Relaxed structures: Fm-3m TaC(100) on P-4m2 InGaSb2(001) [zincblende (100)]

4 cells of TaC(100) on 2 of InGaSb2(001), with [01-1] along [110]; the film is strained by −0.2% and −0.2% in the plane and +0.3% along its normal. The learned potential PET-MAD placed the film on the substrate, for up to three pairs of terminations. DFT then relaxed up to 6 Å on each side of the interface, with the rest of the substrate held and the rest of the film rigid, and the same atoms of each slab alone.

The interface (24 C, 8 Ga, 8 In, 16 Sb and 24 Ta atoms), relaxed in r2SCAN+rVV10:
80
Lattice="4.4447 4.4447 0 -4.4447 4.4447 0 0 0 50.4" pbc="T T F"
Ga 2.224 2.224 6.797
Sb -2.216 4.168 6.804
Sb 2.224 4.727 6.809
In 0.003 0.003 8.59
In 0 4.449 8.594
Sb 0.005 2.225 10.325
Sb -0.005 6.671 10.325
Ga -2.222 2.222 11.793
Ga 2.222 2.222 11.793
Sb -2.222 4.445 13.279
Sb 2.222 4.445 13.279
In 0 0 14.987
In 0 4.445 14.987
Sb 0 2.222 16.695
Sb 0 6.667 16.695
Ga -2.222 2.222 18.181
Ga 2.222 2.222 18.181
Sb -2.222 4.445 19.668
Sb 2.222 4.445 19.668
In 0 0 21.375
In 0 4.445 21.375
Sb 0 2.222 23.083
Sb 0 6.667 23.083
Ga -2.222 2.222 24.569
Ga 2.222 2.222 24.569
Sb -2.221 4.431 26.048
Sb 2.223 4.458 26.049
In -4.443 4.445 27.762
In 0.001 4.445 27.763
Sb 0.29 2.223 29.457
Sb -0.279 6.668 29.458
Ga -2.217 2.217 30.214
C -2.217 2.225 32.307
C -4.439 4.447 32.34
C 0.006 4.448 32.34
Ta 0.077 2.225 32.444
C -2.217 6.67 32.354
Ta -0.067 6.67 32.445
Ta -2.217 4.447 32.497
Ta 2.228 4.449 32.497
Ta -2.217 2.225 34.588
C 0.004 2.225 34.595
Ta -4.439 4.448 34.62
C -2.217 4.441 34.575
Ta 0.006 4.447 34.62
C 2.228 4.455 34.574
Ta -2.217 6.67 34.643
C 0.008 6.67 34.595
C -2.217 2.225 36.841
Ta 0.005 2.225 36.796
Ta 2.227 4.44 36.8
Ta -2.218 4.455 36.799
Ta 0.008 6.67 36.796
C -4.439 4.448 36.857
C 0.006 4.448 36.857
C -2.217 6.67 36.862
Ta -2.217 2.225 39.068
C 0.005 2.225 39.068
Ta -4.439 4.448 39.068
C -2.217 4.448 39.068
Ta 0.005 4.448 39.068
C 2.228 4.448 39.068
Ta -2.217 6.67 39.068
C 0.005 6.67 39.068
Ta 0.004 2.225 41.241
Ta -2.218 4.448 41.241
Ta 2.226 4.448 41.241
Ta 0.004 6.67 41.241
C 0.002 0.003 41.319
C -2.22 2.225 41.319
C 2.225 2.225 41.319
C 0.002 4.447 41.319
Ta -2.215 2.228 43.379
Ta -4.438 4.451 43.379
Ta 0.007 4.451 43.379
Ta -2.215 6.673 43.379
C 0.007 2.227 43.603
C -2.215 4.449 43.603
C 2.229 4.449 43.603
C 0.007 6.671 43.603

The strained slab of Fm-3m TaC(100) alone (24 C and 24 Ta atoms), relaxed in r2SCAN+rVV10:
48
Lattice="4.4447 4.4447 0 -4.4447 4.4447 0 0 0 25.6" pbc="T T F"
C -2.214 2.225 7.145
C -4.437 4.447 7.145
C 0.008 4.447 7.145
C -2.214 6.67 7.145
Ta 0.008 2.225 7.352
Ta -2.214 4.447 7.352
Ta 2.231 4.447 7.352
Ta 0.008 6.67 7.352
C 0.008 2.225 9.424
C -2.214 4.447 9.424
C 2.23 4.447 9.424
C 0.008 6.669 9.424
Ta -2.214 2.225 9.479
Ta -4.436 4.447 9.479
Ta 0.008 4.447 9.479
Ta -2.214 6.67 9.479
Ta 0.008 2.224 11.641
Ta -2.215 4.448 11.642
Ta 2.231 4.448 11.641
Ta 0.008 6.668 11.641
C -2.214 2.225 11.7
C -4.437 4.447 11.7
C 0.008 4.447 11.7
C -2.214 6.669 11.7
Ta -2.214 2.225 13.911
C 0.008 2.225 13.911
Ta -4.437 4.447 13.911
C -2.214 4.447 13.911
Ta 0.008 4.447 13.911
C 2.23 4.447 13.911
Ta -2.214 6.669 13.911
C 0.008 6.669 13.911
Ta 0.007 2.225 16.084
Ta -2.216 4.447 16.084
Ta 2.229 4.447 16.084
Ta 0.007 6.669 16.084
C -2.217 2.224 16.162
C -4.44 4.446 16.162
C 0.005 4.446 16.162
C -2.217 6.669 16.162
Ta -2.212 2.228 18.222
Ta -4.435 4.45 18.222
Ta 0.01 4.45 18.222
Ta -2.212 6.672 18.222
C 0.01 2.226 18.446
C -2.213 4.448 18.446
C 2.232 4.448 18.446
C 0.01 6.67 18.446

The interface (24 C, 8 Ga, 8 In, 16 Sb and 24 Ta atoms), relaxed in r2SCAN+rVV10:
80
Lattice="4.4447 4.4447 0 -4.4447 4.4447 0 0 0 50.4" pbc="T T F"
In -0.002 0.01 6.908
Sb -0.004 2.684 7.059
Sb -0.002 6.226 7.057
Ga -2.228 2.229 8.603
Ga 2.219 2.226 8.602
Sb 2.245 4.449 10.13
Sb -2.244 4.451 10.131
In 0 0 11.828
In 0 4.445 11.828
Sb 0 2.222 13.536
Sb 0 6.667 13.536
Ga -2.222 2.222 15.022
Ga 2.222 2.222 15.022
Sb -2.222 4.445 16.509
Sb 2.222 4.445 16.509
In 0 0 18.217
In 0 4.445 18.217
Sb 0 2.222 19.924
Sb 0 6.667 19.924
Ga -2.222 2.222 21.411
Ga 2.222 2.222 21.411
Sb -2.222 4.445 22.897
Sb 2.222 4.445 22.897
In 0 0 24.605
In 0 4.445 24.605
Sb 0 2.254 26.311
Sb 0 6.636 26.303
Ga -2.21 6.676 27.813
Ga 2.211 6.675 27.813
Sb -2.768 4.465 29.294
Sb 2.771 4.465 29.294
In 0.001 4.179 29.791
C 0.001 4.448 32.195
C -2.22 6.664 32.194
C 2.221 6.664 32.194
C 0.001 8.885 32.231
Ta -2.275 4.444 32.286
Ta 2.276 4.444 32.286
Ta 0 2.22 32.354
Ta 0.001 6.656 32.365
C 0.001 2.224 34.437
C 0.001 6.656 34.438
Ta 0 0.001 34.497
Ta -2.217 2.218 34.478
Ta 2.219 2.218 34.478
C -2.221 4.44 34.451
Ta 0.001 4.432 34.459
C 2.222 4.44 34.451
Ta -0.001 2.218 36.663
Ta -2.224 4.439 36.659
C 0.001 4.443 36.709
Ta 2.226 4.439 36.659
C -2.222 6.663 36.717
Ta 0 6.669 36.659
C 2.222 6.663 36.717
C 0.001 8.886 36.722
C 0 2.218 38.93
C -2.222 4.441 38.93
Ta 0 4.441 38.93
C 2.223 4.441 38.93
Ta -2.222 6.663 38.93
C 0 6.663 38.93
Ta 2.223 6.663 38.93
Ta 0 8.885 38.93
Ta -0.001 2.218 41.103
Ta -2.223 4.441 41.103
Ta 2.222 4.441 41.103
Ta -0.001 6.663 41.103
C -0.002 4.44 41.181
C -2.225 6.662 41.181
C 2.22 6.662 41.181
C -0.002 8.885 41.181
Ta -2.22 2.221 43.24
Ta -4.442 4.443 43.24
Ta 0.002 4.443 43.24
Ta -2.22 6.666 43.24
C 0.002 2.219 43.465
C -2.22 4.442 43.465
C 2.224 4.442 43.465
C 0.002 6.664 43.465
